Relaxed structures: Ca8Co

In Ca8Co, every Co atom was replaced by Cu, Ir or Pt. Each began in the structure of Ca8Co, and the atoms and the lattice relaxed within its symmetry.

Ca8Co (Fm-3m), relaxed in SG4 (VASP):
{"group": "Fm-3m", "cell": {"a": 11.001}, "sites": [["Ca", "8c", 0.25, 0.25, 0.25], ["Ca", "24e", 0, 0, 0.2436], ["Co", "4a", 0, 0, 0]]}

Ca8Cu (Fm-3m), relaxed in PBEsol (our DFT code):
{"group": "Fm-3m", "cell": {"a": 11.072}, "sites": [["Ca", "8c", 0.25, 0.25, 0.25], ["Ca", "24e", 0, 0, 0.2531], ["Cu", "4a", 0, 0, 0]]}

Ca8Cu (Fm-3m), relaxed in SG4 (VASP):
{"group": "Fm-3m", "cell": {"a": 11.139}, "sites": [["Ca", "8c", 0.25, 0.25, 0.25], ["Ca", "24e", 0, 0, 0.2532], ["Cu", "4a", 0, 0, 0]]}

Ca8Ir (Fm-3m), relaxed in PBEsol (our DFT code):
{"group": "Fm-3m", "cell": {"a": 11.032}, "sites": [["Ca", "8c", 0.25, 0.25, 0.25], ["Ca", "24e", 0, 0, 0.2464], ["Ir", "4a", 0, 0, 0]]}

Ca8Ir (Fm-3m), relaxed in SG4 (VASP):
{"group": "Fm-3m", "cell": {"a": 11.09}, "sites": [["Ca", "8c", 0.25, 0.25, 0.25], ["Ca", "24e", 0, 0, 0.2462], ["Ir", "4a", 0, 0, 0]]}

Ca8Pt (Fm-3m), relaxed in PBEsol (our DFT code):
{"group": "Fm-3m", "cell": {"a": 11.056}, "sites": [["Ca", "8c", 0.25, 0.25, 0.25], ["Ca", "24e", 0, 0, 0.2506], ["Pt", "4a", 0, 0, 0]]}

Ca8Pt (Fm-3m), relaxed in SG4 (VASP):
{"group": "Fm-3m", "cell": {"a": 11.116}, "sites": [["Ca", "8c", 0.25, 0.25, 0.25], ["Ca", "24e", 0, 0, 0.2503], ["Pt", "4a", 0, 0, 0]]}

Ca8Pt (Fm-3m), held on the lattice of Ca8Co, relaxed in r2SCAN (our DFT code):
{"group": "Fm-3m", "cell": {"a": 11.141}, "sites": [["Ca", "8c", 0.25, 0.25, 0.25], ["Ca", "24e", 0, 0, 0.2503], ["Pt", "4a", 0, 0, 0]]}

Ca8Pt (Fm-3m), held on the lattice of Ca8Co, relaxed in PBEsol (our DFT code):
{"group": "Fm-3m", "cell": {"a": 10.933}, "sites": [["Ca", "8c", 0.25, 0.25, 0.25], ["Ca", "24e", 0, 0, 0.252], ["Pt", "4a", 0, 0, 0]]}

Ca8Pt (Fm-3m), held on the lattice of Ca8Co, relaxed in SG4 (VASP):
{"group": "Fm-3m", "cell": {"a": 11.001}, "sites": [["Ca", "8c", 0.25, 0.25, 0.25], ["Ca", "24e", 0, 0, 0.2516], ["Pt", "4a", 0, 0, 0]]}
